Relaxed structures from a DFT study of N at the Σ5 (210)[001] symmetric tilt grain boundary in fcc Cu

They can include metastable forms and reference structures, such as a clean host or a free molecule. Learned potentials proposed many of the starting structures, and made any amorphous part.

A periodic cell (Cu180N), relaxed in r2SCAN with the first 30 atoms held:
181
Lattice="10.727 0 0 3.5757 7.9954 0 0 0 24.6857" pbc="T T T"
Cu 2.682 3.903 0
Cu 6.257 3.903 0
Cu 9.833 3.903 0
Cu 4.47 7.901 0
Cu 8.045 7.901 0
Cu 11.621 7.901 0
Cu 4.47 2.358 1.133
Cu 8.045 2.358 1.133
Cu 11.621 2.358 1.133
Cu 6.257 6.355 1.133
Cu 9.833 6.355 1.133
Cu 13.409 6.355 1.133
Cu 2.682 0.771 1.672
Cu 6.257 0.771 1.672
Cu 9.833 0.771 1.672
Cu 4.47 4.769 1.672
Cu 8.045 4.769 1.672
Cu 11.621 4.769 1.672
Cu 2.682 0.771 23.013
Cu 6.257 0.771 23.013
Cu 9.833 0.771 23.013
Cu 4.47 4.769 23.013
Cu 8.045 4.769 23.013
Cu 11.621 4.769 23.013
Cu 4.47 2.358 23.553
Cu 8.045 2.358 23.553
Cu 11.621 2.358 23.553
Cu 6.257 6.355 23.553
Cu 9.833 6.355 23.553
Cu 13.409 6.355 23.553
Cu 2.682 3.204 2.558
Cu 6.258 3.203 2.56
Cu 9.833 3.204 2.558
Cu 4.47 7.203 2.555
Cu 8.045 7.202 2.557
Cu 11.621 7.202 2.555
Cu 0.893 1.566 3.398
Cu 4.469 1.565 3.398
Cu 8.044 1.564 3.398
Cu 2.681 5.562 3.395
Cu 6.257 5.564 3.397
Cu 9.833 5.562 3.398
Cu 4.47 3.98 4.147
Cu 8.043 3.979 4.149
Cu 11.62 3.98 4.15
Cu 6.255 7.979 4.148
Cu 9.833 7.978 4.146
Cu 13.408 7.978 4.145
Cu 2.682 2.382 4.959
Cu 6.258 2.377 4.963
Cu 9.83 2.381 4.96
Cu 4.468 6.38 4.954
Cu 8.044 6.378 4.953
Cu 11.621 6.38 4.954
Cu 0.889 0.776 5.768
Cu 4.47 0.773 5.768
Cu 8.047 0.775 5.771
Cu 2.682 4.773 5.765
Cu 6.256 4.771 5.764
Cu 9.83 4.771 5.77
Cu 4.471 3.169 6.543
Cu 8.044 3.171 6.548
Cu 11.618 3.173 6.543
Cu 6.254 7.171 6.541
Cu 9.834 7.171 6.538
Cu 13.408 7.174 6.543
Cu 4.468 5.568 7.347
Cu 8.04 5.568 7.349
Cu 11.622 5.567 7.348
Cu 2.676 1.569 7.353
Cu 6.259 1.559 7.365
Cu 9.832 1.57 7.362
Cu 2.685 3.966 8.154
Cu 6.253 3.963 8.155
Cu 9.828 3.969 8.17
Cu 4.467 7.967 8.161
Cu 8.037 7.963 8.155
Cu 11.625 7.965 8.165
Cu 4.471 2.373 8.922
Cu 8.039 2.38 8.931
Cu 11.619 2.392 8.926
Cu 6.247 6.383 8.921
Cu 9.83 6.39 8.907
Cu 13.416 6.39 8.922
Cu 2.68 0.751 9.745
Cu 4.47 4.747 9.739
Cu 8.016 4.756 9.736
Cu 11.643 4.768 9.736
Cu 6.245 0.726 9.771
Cu 9.839 0.761 9.767
Cu 2.707 3.179 10.618
Cu 6.225 3.167 10.629
Cu 9.833 3.168 10.618
Cu 4.471 7.184 10.641
Cu 8.006 7.189 10.631
Cu 11.652 7.19 10.638
Cu 0.926 1.572 11.2
Cu 4.454 1.578 11.207
Cu 8.019 1.567 11.202
Cu 2.713 5.585 11.201
Cu 6.228 5.578 11.203
Cu 9.824 5.679 11.167
Cu 2.671 0.02 12.342
Cu 9.847 0.04 12.342
Cu 6.246 0.05 12.343
Cu 4.462 4.015 12.341
Cu 7.889 3.979 12.348
Cu 11.774 3.991 12.338
N 9.83 4.131 12.343
Cu 0.932 1.57 13.483
Cu 4.453 1.575 13.478
Cu 8.017 1.567 13.484
Cu 2.709 5.586 13.481
Cu 6.225 5.578 13.483
Cu 9.837 5.671 13.528
Cu 4.468 7.183 14.042
Cu 8.009 7.183 14.049
Cu 2.707 3.18 14.061
Cu 6.22 3.165 14.055
Cu 9.838 3.16 14.066
Cu 11.654 7.192 14.05
Cu 2.681 0.747 14.939
Cu 6.244 0.725 14.916
Cu 9.842 0.76 14.919
Cu 4.466 4.747 14.944
Cu 8.016 4.756 14.949
Cu 11.648 4.764 14.95
Cu 4.468 2.373 15.763
Cu 8.038 2.381 15.754
Cu 11.624 2.39 15.759
Cu 6.246 6.382 15.764
Cu 9.831 6.392 15.781
Cu 13.417 6.39 15.762
Cu 2.686 3.964 16.531
Cu 6.25 3.961 16.528
Cu 9.831 3.969 16.514
Cu 4.468 7.965 16.523
Cu 8.037 7.96 16.53
Cu 11.627 7.966 16.52
Cu 2.677 1.566 17.333
Cu 6.259 1.558 17.32
Cu 9.835 1.571 17.323
Cu 4.468 5.566 17.338
Cu 8.04 5.567 17.336
Cu 11.624 5.567 17.337
Cu 4.47 3.168 18.143
Cu 8.044 3.172 18.136
Cu 11.62 3.174 18.142
Cu 6.254 7.17 18.146
Cu 9.834 7.171 18.148
Cu 13.409 7.174 18.141
Cu 0.891 0.774 18.916
Cu 4.47 0.771 18.919
Cu 8.047 0.774 18.913
Cu 2.683 4.771 18.92
Cu 6.256 4.769 18.92
Cu 9.832 4.771 18.915
Cu 2.681 2.38 19.728
Cu 6.258 2.376 19.722
Cu 9.831 2.381 19.725
Cu 4.468 6.379 19.732
Cu 8.044 6.375 19.731
Cu 11.622 6.378 19.73
Cu 4.469 3.978 20.538
Cu 8.046 3.978 20.536
Cu 11.62 3.98 20.536
Cu 6.256 7.979 20.538
Cu 9.834 7.976 20.54
Cu 13.408 7.977 20.539
Cu 0.893 1.564 21.287
Cu 4.47 1.563 21.288
Cu 8.045 1.562 21.288
Cu 2.681 5.56 21.29
Cu 6.257 5.561 21.29
Cu 9.834 5.56 21.288
Cu 2.681 3.203 22.128
Cu 6.258 3.202 22.125
Cu 9.833 3.204 22.127
Cu 4.47 7.202 22.129
Cu 8.045 7.202 22.128
Cu 11.621 7.2 22.131

A periodic cell (Cu180N), relaxed in r2SCAN with the first 30 atoms held:
181
Lattice="10.727 0 0 3.5757 7.9954 0 0 0 24.6857" pbc="T T T"
Cu 2.682 3.903 0
Cu 6.257 3.903 0
Cu 9.833 3.903 0
Cu 4.47 7.901 0
Cu 8.045 7.901 0
Cu 11.621 7.901 0
Cu 4.47 2.358 1.133
Cu 8.045 2.358 1.133
Cu 11.621 2.358 1.133
Cu 6.257 6.355 1.133
Cu 9.833 6.355 1.133
Cu 13.409 6.355 1.133
Cu 2.682 0.771 1.672
Cu 6.257 0.771 1.672
Cu 9.833 0.771 1.672
Cu 4.47 4.769 1.672
Cu 8.045 4.769 1.672
Cu 11.621 4.769 1.672
Cu 2.682 0.771 23.013
Cu 6.257 0.771 23.013
Cu 9.833 0.771 23.013
Cu 4.47 4.769 23.013
Cu 8.045 4.769 23.013
Cu 11.621 4.769 23.013
Cu 4.47 2.358 23.553
Cu 8.045 2.358 23.553
Cu 11.621 2.358 23.553
Cu 6.257 6.355 23.553
Cu 9.833 6.355 23.553
Cu 13.409 6.355 23.553
Cu 2.683 3.204 2.56
Cu 6.257 3.205 2.56
Cu 9.833 3.203 2.559
Cu 4.469 7.201 2.561
Cu 8.045 7.2 2.558
Cu 11.62 7.199 2.56
Cu 0.895 1.564 3.399
Cu 4.47 1.563 3.401
Cu 8.041 1.562 3.399
Cu 2.681 5.561 3.402
Cu 6.256 5.56 3.402
Cu 9.833 5.56 3.403
Cu 6.26 7.975 4.149
Cu 4.47 3.979 4.154
Cu 8.043 3.978 4.153
Cu 11.62 3.977 4.155
Cu 9.831 7.975 4.151
Cu 13.407 7.977 4.151
Cu 2.683 2.379 4.963
Cu 6.255 2.38 4.963
Cu 9.831 2.38 4.958
Cu 4.47 6.376 4.964
Cu 8.045 6.375 4.964
Cu 11.619 6.376 4.965
Cu 0.895 0.773 5.767
Cu 4.47 0.772 5.778
Cu 8.04 0.771 5.772
Cu 2.681 4.769 5.778
Cu 6.258 4.769 5.777
Cu 9.831 4.767 5.782
Cu 13.407 7.169 6.549
Cu 4.469 3.171 6.556
Cu 8.044 3.172 6.554
Cu 11.62 3.171 6.554
Cu 6.262 7.172 6.551
Cu 9.826 7.169 6.552
Cu 9.828 1.572 7.345
Cu 2.684 1.568 7.365
Cu 6.256 1.566 7.367
Cu 4.473 5.559 7.364
Cu 8.043 5.563 7.366
Cu 11.615 5.559 7.366
Cu 2.679 3.96 8.179
Cu 6.261 3.962 8.178
Cu 9.827 3.961 8.198
Cu 4.481 7.962 8.155
Cu 8.043 7.966 8.191
Cu 11.607 7.957 8.164
Cu 4.473 2.376 8.934
Cu 8.043 2.383 8.934
Cu 11.615 2.383 8.93
Cu 6.259 6.38 8.927
Cu 9.824 6.383 8.926
Cu 13.409 6.363 8.917
Cu 9.834 0.72 9.681
Cu 6.27 0.748 9.796
Cu 2.662 0.759 9.786
Cu 4.473 4.72 9.767
Cu 11.614 4.741 9.779
Cu 8.04 4.752 9.78
Cu 4.47 7.166 10.608
Cu 11.635 7.159 10.623
Cu 2.664 3.171 10.673
Cu 6.275 3.17 10.679
Cu 9.825 3.224 10.715
Cu 8.022 7.189 10.664
Cu 0.853 1.573 11.196
Cu 4.464 1.595 11.208
Cu 8.082 1.562 11.194
Cu 2.707 5.587 11.203
Cu 6.231 5.597 11.204
Cu 9.826 5.644 11.207
Cu 2.653 0.048 12.342
Cu 6.267 0.053 12.342
N 9.829 1.921 12.338
Cu 4.473 4.018 12.342
Cu 7.992 4.198 12.344
Cu 11.665 4.189 12.343
Cu 13.423 7.894 12.344
Cu 0.853 1.575 13.491
Cu 4.465 1.598 13.476
Cu 8.082 1.569 13.488
Cu 2.707 5.59 13.482
Cu 6.23 5.597 13.482
Cu 9.826 5.643 13.48
Cu 2.663 3.172 14.009
Cu 6.273 3.172 14.006
Cu 9.828 3.224 13.971
Cu 8.022 7.19 14.018
Cu 4.471 7.167 14.079
Cu 11.633 7.163 14.062
Cu 6.269 0.75 14.888
Cu 2.663 0.762 14.898
Cu 4.471 4.721 14.918
Cu 11.616 4.743 14.907
Cu 8.04 4.752 14.905
Cu 9.832 0.723 15.005
Cu 4.469 2.379 15.751
Cu 8.04 2.385 15.751
Cu 11.616 2.385 15.756
Cu 6.259 6.381 15.759
Cu 9.824 6.385 15.761
Cu 13.409 6.365 15.768
Cu 2.679 3.961 16.506
Cu 6.257 3.963 16.507
Cu 9.828 3.962 16.486
Cu 4.482 7.963 16.529
Cu 8.042 7.968 16.492
Cu 11.605 7.959 16.521
Cu 2.684 1.569 17.321
Cu 6.252 1.567 17.319
Cu 9.829 1.575 17.341
Cu 4.472 5.561 17.321
Cu 8.043 5.563 17.319
Cu 11.615 5.56 17.319
Cu 4.47 3.172 18.13
Cu 8.041 3.173 18.131
Cu 11.619 3.173 18.131
Cu 6.264 7.173 18.134
Cu 9.825 7.171 18.134
Cu 13.407 7.172 18.135
Cu 0.896 0.775 18.916
Cu 4.47 0.771 18.908
Cu 8.04 0.772 18.913
Cu 2.68 4.77 18.907
Cu 6.257 4.77 18.909
Cu 9.831 4.766 18.902
Cu 2.683 2.38 19.723
Cu 6.256 2.379 19.722
Cu 9.83 2.381 19.728
Cu 4.471 6.378 19.72
Cu 8.045 6.375 19.723
Cu 11.617 6.376 19.719
Cu 4.469 3.98 20.532
Cu 8.045 3.977 20.533
Cu 11.62 3.978 20.531
Cu 6.258 7.977 20.536
Cu 9.831 7.975 20.536
Cu 13.407 7.977 20.533
Cu 0.894 1.563 21.287
Cu 4.469 1.563 21.285
Cu 8.044 1.562 21.286
Cu 2.682 5.561 21.282
Cu 6.258 5.561 21.283
Cu 9.833 5.559 21.283
Cu 2.682 3.205 22.126
Cu 6.257 3.202 22.126
Cu 9.834 3.203 22.128
Cu 4.469 7.201 22.124
Cu 8.045 7.2 22.128
Cu 11.62 7.2 22.125

A periodic cell (Cu180N), relaxed in r2SCAN with the first 30 atoms held:
181
Lattice="10.727 0 0 3.5757 7.9954 0 0 0 24.6857" pbc="T T T"
Cu 2.682 3.903 0
Cu 6.257 3.903 0
Cu 9.833 3.903 0
Cu 4.47 7.901 0
Cu 8.045 7.901 0
Cu 11.621 7.901 0
Cu 4.47 2.358 1.133
Cu 8.045 2.358 1.133
Cu 11.621 2.358 1.133
Cu 6.257 6.355 1.133
Cu 9.833 6.355 1.133
Cu 13.409 6.355 1.133
Cu 2.682 0.771 1.672
Cu 6.257 0.771 1.672
Cu 9.833 0.771 1.672
Cu 4.47 4.769 1.672
Cu 8.045 4.769 1.672
Cu 11.621 4.769 1.672
Cu 2.682 0.771 23.013
Cu 6.257 0.771 23.013
Cu 9.833 0.771 23.013
Cu 4.47 4.769 23.013
Cu 8.045 4.769 23.013
Cu 11.621 4.769 23.013
Cu 4.47 2.358 23.553
Cu 8.045 2.358 23.553
Cu 11.621 2.358 23.553
Cu 6.257 6.355 23.553
Cu 9.833 6.355 23.553
Cu 13.409 6.355 23.553
Cu 2.683 3.203 2.558
Cu 6.259 3.204 2.558
Cu 9.833 3.203 2.558
Cu 4.47 7.2 2.558
Cu 8.046 7.201 2.557
Cu 11.622 7.2 2.557
Cu 0.893 1.562 3.398
Cu 4.472 1.563 3.399
Cu 8.046 1.563 3.399
Cu 2.682 5.56 3.397
Cu 6.259 5.561 3.399
Cu 9.831 5.561 3.401
Cu 4.472 3.978 4.149
Cu 6.259 7.976 4.148
Cu 9.836 7.974 4.149
Cu 13.408 7.974 4.149
Cu 8.046 3.978 4.151
Cu 11.62 3.977 4.15
Cu 2.681 2.378 4.957
Cu 6.261 2.378 4.96
Cu 9.832 2.376 4.962
Cu 4.471 6.376 4.957
Cu 8.046 6.377 4.96
Cu 11.621 6.373 4.959
Cu 0.892 0.771 5.77
Cu 4.475 0.772 5.769
Cu 8.047 0.77 5.773
Cu 2.683 4.77 5.768
Cu 6.262 4.769 5.77
Cu 9.833 4.766 5.777
Cu 4.472 3.171 6.543
Cu 11.619 3.171 6.547
Cu 6.257 7.172 6.546
Cu 9.836 7.166 6.545
Cu 13.407 7.168 6.547
Cu 8.049 3.168 6.551
Cu 2.687 1.566 7.35
Cu 6.264 1.563 7.359
Cu 9.832 1.563 7.363
Cu 4.474 5.564 7.354
Cu 8.049 5.559 7.356
Cu 11.619 5.561 7.358
Cu 2.684 3.966 8.16
Cu 6.263 3.958 8.16
Cu 9.832 3.956 8.19
Cu 4.471 7.964 8.166
Cu 8.049 7.955 8.159
Cu 11.617 7.957 8.175
Cu 4.478 2.377 8.918
Cu 8.047 2.376 8.938
Cu 11.625 2.381 8.917
Cu 6.269 6.37 8.916
Cu 9.83 6.374 8.922
Cu 13.414 6.375 8.919
Cu 2.696 0.745 9.742
Cu 4.487 4.742 9.749
Cu 6.241 0.732 9.761
Cu 9.823 0.723 9.762
Cu 8.039 4.737 9.767
Cu 11.623 4.763 9.761
Cu 2.713 3.203 10.608
Cu 6.249 3.17 10.644
Cu 4.498 7.169 10.615
Cu 8.026 7.18 10.641
Cu 9.792 3.181 10.677
Cu 11.622 7.157 10.663
Cu 0.949 1.535 11.172
Cu 4.457 1.589 11.205
Cu 8.001 1.551 11.203
Cu 2.732 5.611 11.2
Cu 6.253 5.582 11.205
Cu 9.8 5.628 11.203
Cu 2.695 0 12.342
Cu 6.236 0.026 12.343
N 10.644 2.664 12.345
Cu 4.469 4.019 12.342
Cu 7.961 4.059 12.344
Cu 11.721 4.254 12.343
Cu 13.391 7.947 12.342
Cu 0.94 1.526 13.513
Cu 4.456 1.589 13.479
Cu 8 1.552 13.482
Cu 2.728 5.612 13.488
Cu 6.253 5.577 13.482
Cu 9.798 5.626 13.487
Cu 6.248 3.168 14.04
Cu 9.794 3.182 14.013
Cu 8.024 7.178 14.042
Cu 11.619 7.159 14.021
Cu 2.707 3.199 14.073
Cu 4.498 7.162 14.072
Cu 2.694 0.744 14.942
Cu 6.239 0.731 14.924
Cu 9.82 0.723 14.927
Cu 4.484 4.738 14.935
Cu 8.037 4.734 14.921
Cu 11.623 4.764 14.926
Cu 8.043 2.375 15.75
Cu 4.475 2.376 15.766
Cu 11.625 2.381 15.768
Cu 6.267 6.368 15.77
Cu 9.828 6.373 15.766
Cu 13.413 6.375 15.768
Cu 2.683 3.964 16.524
Cu 6.258 3.956 16.525
Cu 9.831 3.956 16.496
Cu 4.472 7.961 16.518
Cu 8.046 7.953 16.525
Cu 11.614 7.955 16.51
Cu 2.687 1.565 17.336
Cu 6.26 1.562 17.327
Cu 9.831 1.563 17.323
Cu 4.472 5.563 17.331
Cu 8.047 5.558 17.331
Cu 11.618 5.561 17.327
Cu 4.47 3.171 18.143
Cu 8.046 3.168 18.136
Cu 11.619 3.171 18.138
Cu 6.257 7.171 18.14
Cu 9.834 7.165 18.142
Cu 13.406 7.168 18.138
Cu 0.893 0.771 18.913
Cu 4.474 0.769 18.918
Cu 8.044 0.768 18.912
Cu 2.682 4.769 18.917
Cu 6.259 4.768 18.916
Cu 9.833 4.764 18.909
Cu 2.68 2.377 19.729
Cu 6.259 2.377 19.727
Cu 9.832 2.377 19.724
Cu 4.469 6.376 19.728
Cu 8.044 6.376 19.726
Cu 11.62 6.372 19.727
Cu 4.47 3.978 20.537
Cu 8.048 3.976 20.535
Cu 11.619 3.977 20.535
Cu 6.259 7.976 20.538
Cu 9.835 7.974 20.539
Cu 13.408 7.974 20.535
Cu 0.893 1.561 21.287
Cu 4.471 1.562 21.288
Cu 8.047 1.561 21.287
Cu 2.681 5.559 21.288
Cu 6.258 5.559 21.287
Cu 9.832 5.559 21.285
Cu 2.682 3.203 22.128
Cu 6.259 3.202 22.127
Cu 9.834 3.202 22.127
Cu 4.47 7.201 22.127
Cu 8.046 7.2 22.129
Cu 11.621 7.199 22.129

A periodic cell (Cu180N), relaxed in r2SCAN with the first 30 atoms held:
181
Lattice="10.727 0 0 3.5757 7.9954 0 0 0 24.6857" pbc="T T T"
Cu 2.682 3.903 0
Cu 6.257 3.903 0
Cu 9.833 3.903 0
Cu 4.47 7.901 0
Cu 8.045 7.901 0
Cu 11.621 7.901 0
Cu 4.47 2.358 1.133
Cu 8.045 2.358 1.133
Cu 11.621 2.358 1.133
Cu 6.257 6.355 1.133
Cu 9.833 6.355 1.133
Cu 13.409 6.355 1.133
Cu 2.682 0.771 1.672
Cu 6.257 0.771 1.672
Cu 9.833 0.771 1.672
Cu 4.47 4.769 1.672
Cu 8.045 4.769 1.672
Cu 11.621 4.769 1.672
Cu 2.682 0.771 23.013
Cu 6.257 0.771 23.013
Cu 9.833 0.771 23.013
Cu 4.47 4.769 23.013
Cu 8.045 4.769 23.013
Cu 11.621 4.769 23.013
Cu 4.47 2.358 23.553
Cu 8.045 2.358 23.553
Cu 11.621 2.358 23.553
Cu 6.257 6.355 23.553
Cu 9.833 6.355 23.553
Cu 13.409 6.355 23.553
Cu 2.681 3.2 2.557
Cu 6.258 3.2 2.558
Cu 9.833 3.2 2.558
Cu 4.469 7.199 2.553
Cu 8.044 7.199 2.556
Cu 11.622 7.2 2.555
Cu 0.893 1.559 3.399
Cu 4.47 1.559 3.396
Cu 8.047 1.558 3.399
Cu 2.681 5.555 3.396
Cu 6.258 5.556 3.395
Cu 9.833 5.555 3.395
Cu 4.469 3.97 4.146
Cu 8.045 3.969 4.147
Cu 6.253 7.969 4.145
Cu 9.835 7.969 4.142
Cu 13.412 7.97 4.146
Cu 11.621 3.968 4.154
Cu 11.623 6.367 4.95
Cu 2.679 2.367 4.957
Cu 6.259 2.366 4.957
Cu 9.835 2.365 4.961
Cu 4.469 6.367 4.952
Cu 8.044 6.368 4.951
Cu 0.894 0.759 5.772
Cu 4.463 0.762 5.762
Cu 8.051 0.754 5.769
Cu 2.684 4.755 5.765
Cu 6.256 4.757 5.76
Cu 9.833 4.758 5.763
Cu 4.471 3.155 6.543
Cu 8.047 3.153 6.543
Cu 6.254 7.157 6.54
Cu 9.829 7.159 6.532
Cu 13.415 7.157 6.539
Cu 11.618 3.153 6.561
Cu 6.261 1.544 7.349
Cu 8.04 5.551 7.341
Cu 11.62 5.558 7.335
Cu 9.831 1.543 7.372
Cu 2.679 1.558 7.364
Cu 4.476 5.559 7.352
Cu 6.26 3.947 8.149
Cu 8.041 7.948 8.146
Cu 2.705 3.961 8.156
Cu 9.809 3.951 8.15
Cu 11.62 7.933 8.167
Cu 4.474 7.963 8.18
Cu 4.489 2.363 8.925
Cu 8.027 2.356 8.931
Cu 11.618 2.37 8.941
Cu 6.264 6.361 8.918
Cu 9.812 6.369 8.909
Cu 13.424 6.372 8.917
Cu 6.252 0.713 9.738
Cu 8.025 4.731 9.747
Cu 11.611 4.832 9.7
Cu 2.72 0.71 9.761
Cu 9.797 0.701 9.778
Cu 4.501 4.729 9.76
Cu 6.261 3.175 10.645
Cu 4.494 7.106 10.638
Cu 8.041 7.169 10.634
Cu 2.808 3.161 10.687
Cu 9.7 3.154 10.698
Cu 11.602 7.161 10.669
N 11.617 3.237 10.805
Cu 0.902 1.389 11.227
Cu 7.978 1.545 11.216
Cu 4.529 1.555 11.21
Cu 2.709 5.604 11.212
Cu 6.286 5.577 11.216
Cu 9.777 5.609 11.215
Cu 2.708 0.007 12.353
Cu 6.238 0.014 12.359
Cu 9.822 0.001 12.352
Cu 8.002 4.037 12.373
Cu 4.515 4.053 12.363
Cu 11.615 4.164 12.494
Cu 0.89 1.606 13.509
Cu 4.464 1.612 13.478
Cu 8.046 1.594 13.483
Cu 2.715 5.61 13.495
Cu 6.259 5.599 13.489
Cu 9.793 5.611 13.497
Cu 4.482 7.202 14.033
Cu 11.618 7.17 14.016
Cu 2.697 3.202 14.063
Cu 6.257 3.182 14.051
Cu 9.811 3.198 14.068
Cu 8.03 7.198 14.052
Cu 6.256 0.749 14.912
Cu 2.686 0.768 14.922
Cu 9.824 0.751 14.914
Cu 4.482 4.764 14.931
Cu 8.029 4.76 14.938
Cu 11.618 4.773 14.926
Cu 4.472 2.398 15.759
Cu 8.04 2.393 15.761
Cu 11.617 2.409 15.761
Cu 6.253 6.402 15.764
Cu 9.824 6.397 15.77
Cu 13.417 6.4 15.766
Cu 2.685 3.984 16.523
Cu 6.255 3.977 16.526
Cu 9.826 3.983 16.526
Cu 4.47 7.982 16.513
Cu 8.043 7.98 16.52
Cu 11.619 7.969 16.506
Cu 2.68 1.584 17.325
Cu 6.258 1.575 17.32
Cu 9.831 1.579 17.32
Cu 4.47 5.58 17.332
Cu 8.04 5.581 17.331
Cu 11.622 5.578 17.322
Cu 4.47 3.182 18.14
Cu 8.043 3.183 18.14
Cu 11.619 3.186 18.137
Cu 6.255 7.185 18.141
Cu 9.832 7.183 18.142
Cu 13.408 7.184 18.139
Cu 0.892 0.783 18.911
Cu 4.47 0.782 18.914
Cu 8.044 0.779 18.907
Cu 2.681 4.781 18.916
Cu 6.256 4.78 18.917
Cu 9.832 4.781 18.916
Cu 2.681 2.387 19.725
Cu 6.257 2.385 19.724
Cu 9.832 2.386 19.724
Cu 4.468 6.386 19.728
Cu 8.045 6.385 19.728
Cu 11.621 6.383 19.723
Cu 4.469 3.985 20.536
Cu 8.045 3.984 20.537
Cu 11.62 3.985 20.534
Cu 6.258 7.984 20.536
Cu 9.834 7.983 20.538
Cu 13.406 7.983 20.537
Cu 0.893 1.566 21.287
Cu 4.469 1.568 21.286
Cu 8.046 1.565 21.285
Cu 2.682 5.564 21.288
Cu 6.257 5.565 21.288
Cu 9.834 5.565 21.287
Cu 2.681 3.206 22.127
Cu 6.258 3.205 22.126
Cu 9.833 3.206 22.127
Cu 4.47 7.205 22.128
Cu 8.045 7.204 22.128
Cu 11.621 7.202 22.126

A periodic cell (Cu179N), relaxed in r2SCAN with the first 30 atoms held:
180
Lattice="10.727 0 0 3.5757 7.9954 0 0 0 24.6857" pbc="T T T"
Cu 2.682 3.903 0
Cu 6.257 3.903 0
Cu 9.833 3.903 0
Cu 4.47 7.901 0
Cu 8.045 7.901 0
Cu 11.621 7.901 0
Cu 4.47 2.358 1.133
Cu 8.045 2.358 1.133
Cu 11.621 2.358 1.133
Cu 6.257 6.355 1.133
Cu 9.833 6.355 1.133
Cu 13.409 6.355 1.133
Cu 2.682 0.771 1.672
Cu 6.257 0.771 1.672
Cu 9.833 0.771 1.672
Cu 4.47 4.769 1.672
Cu 8.045 4.769 1.672
Cu 11.621 4.769 1.672
Cu 2.682 0.771 23.013
Cu 6.257 0.771 23.013
Cu 9.833 0.771 23.013
Cu 4.47 4.769 23.013
Cu 8.045 4.769 23.013
Cu 11.621 4.769 23.013
Cu 4.47 2.358 23.553
Cu 8.045 2.358 23.553
Cu 11.621 2.358 23.553
Cu 6.257 6.355 23.553
Cu 9.833 6.355 23.553
Cu 13.409 6.355 23.553
Cu 2.68 3.204 2.568
Cu 6.259 3.203 2.569
Cu 9.832 3.206 2.567
Cu 4.469 7.201 2.566
Cu 8.046 7.199 2.567
Cu 11.619 7.201 2.567
Cu 0.891 1.566 3.407
Cu 4.469 1.565 3.408
Cu 8.044 1.567 3.41
Cu 2.676 5.563 3.411
Cu 6.26 5.56 3.411
Cu 9.833 5.563 3.415
Cu 4.466 3.978 4.167
Cu 8.047 3.98 4.173
Cu 11.616 3.978 4.179
Cu 6.256 7.975 4.16
Cu 9.833 7.98 4.167
Cu 13.405 7.979 4.162
Cu 2.676 2.379 4.978
Cu 6.255 2.382 4.982
Cu 9.834 2.385 4.982
Cu 4.466 6.373 4.975
Cu 8.047 6.38 4.987
Cu 11.614 6.382 4.985
Cu 0.89 0.774 5.781
Cu 4.461 0.777 5.793
Cu 8.048 0.782 5.797
Cu 2.673 4.77 5.797
Cu 6.256 4.767 5.798
Cu 9.833 4.778 5.81
Cu 4.455 3.173 6.578
Cu 8.052 3.179 6.585
Cu 11.618 3.171 6.607
Cu 6.253 7.166 6.566
Cu 9.829 7.189 6.585
Cu 13.406 7.172 6.566
Cu 2.66 1.572 7.394
Cu 6.251 1.58 7.387
Cu 9.847 1.569 7.395
Cu 4.458 5.551 7.388
Cu 8.038 5.568 7.401
Cu 11.624 5.579 7.395
Cu 2.659 3.969 8.235
Cu 6.249 3.967 8.209
Cu 9.85 3.964 8.234
Cu 4.47 7.947 8.159
Cu 8.002 7.989 8.206
Cu 11.647 7.985 8.214
Cu 9.824 6.388 8.936
Cu 4.429 2.396 8.962
Cu 8.074 2.384 8.957
Cu 11.618 2.386 9.015
Cu 6.226 6.394 8.958
Cu 13.43 6.408 8.959
Cu 6.25 0.761 9.761
Cu 4.437 4.74 9.808
Cu 8.061 4.705 9.797
Cu 11.624 4.777 9.803
Cu 2.619 0.772 9.86
Cu 9.877 0.756 9.855
Cu 6.247 3.195 10.65
Cu 8.053 7.178 10.607
Cu 11.588 7.176 10.648
N 0.866 1.456 10.797
Cu 2.512 3.106 10.928
Cu 4.476 7.309 10.874
Cu 10.039 3.054 10.974
Cu 4.49 1.602 11.206
Cu 8.006 1.6 11.206
Cu 2.71 5.612 11.212
Cu 6.247 5.602 11.201
Cu 9.799 5.561 11.203
Cu 6.23 0.035 12.345
Cu 8.035 4.03 12.327
Cu 4.479 4.051 12.337
Cu 11.627 4.352 12.416
Cu 6.461 7.939 12.37
Cu 13.232 7.962 12.37
Cu 0.922 1.635 12.783
Cu 4.476 1.631 13.468
Cu 8.033 1.618 13.469
Cu 6.283 5.598 13.472
Cu 9.778 5.641 13.483
Cu 2.72 5.656 13.49
Cu 2.631 3.207 13.903
Cu 9.892 3.189 13.889
Cu 4.502 7.252 13.896
Cu 6.258 3.208 14.027
Cu 8.05 7.215 14.1
Cu 11.588 7.201 14.058
Cu 2.61 0.813 14.791
Cu 9.912 0.794 14.78
Cu 6.253 0.793 14.917
Cu 4.47 4.775 14.894
Cu 8.053 4.751 14.91
Cu 11.617 4.809 14.906
Cu 11.62 2.397 15.553
Cu 4.441 2.42 15.724
Cu 8.075 2.41 15.722
Cu 6.242 6.424 15.729
Cu 13.43 6.441 15.737
Cu 9.827 6.427 15.762
Cu 0.901 0.004 16.46
Cu 4.436 0.02 16.494
Cu 8.073 0.019 16.48
Cu 2.663 3.995 16.45
Cu 6.256 3.99 16.488
Cu 9.855 3.987 16.457
Cu 2.651 1.601 17.257
Cu 6.256 1.602 17.296
Cu 9.868 1.595 17.252
Cu 4.466 5.589 17.298
Cu 8.043 5.596 17.299
Cu 11.629 5.612 17.301
Cu 4.455 3.196 18.103
Cu 8.061 3.197 18.098
Cu 11.623 3.195 18.06
Cu 6.248 7.197 18.116
Cu 9.833 7.214 18.116
Cu 13.419 7.204 18.116
Cu 0.896 0.796 18.885
Cu 4.457 0.802 18.887
Cu 8.059 0.804 18.882
Cu 2.676 4.791 18.881
Cu 6.257 4.788 18.887
Cu 9.84 4.797 18.876
Cu 2.671 2.396 19.692
Cu 6.258 2.399 19.699
Cu 9.844 2.398 19.687
Cu 4.469 6.391 19.71
Cu 8.046 6.398 19.704
Cu 11.622 6.403 19.707
Cu 6.258 0.002 20.518
Cu 4.465 3.99 20.514
Cu 8.052 3.992 20.51
Cu 11.62 3.991 20.501
Cu 6.255 7.991 20.522
Cu 13.412 7.993 20.521
Cu 0.894 1.574 21.275
Cu 4.467 1.576 21.273
Cu 8.05 1.577 21.271
Cu 2.679 5.569 21.274
Cu 6.26 5.568 21.273
Cu 9.836 5.573 21.27
Cu 2.679 3.207 22.113
Cu 6.259 3.207 22.114
Cu 9.836 3.209 22.111
Cu 4.47 7.205 22.119
Cu 8.046 7.206 22.117
Cu 11.621 7.209 22.119
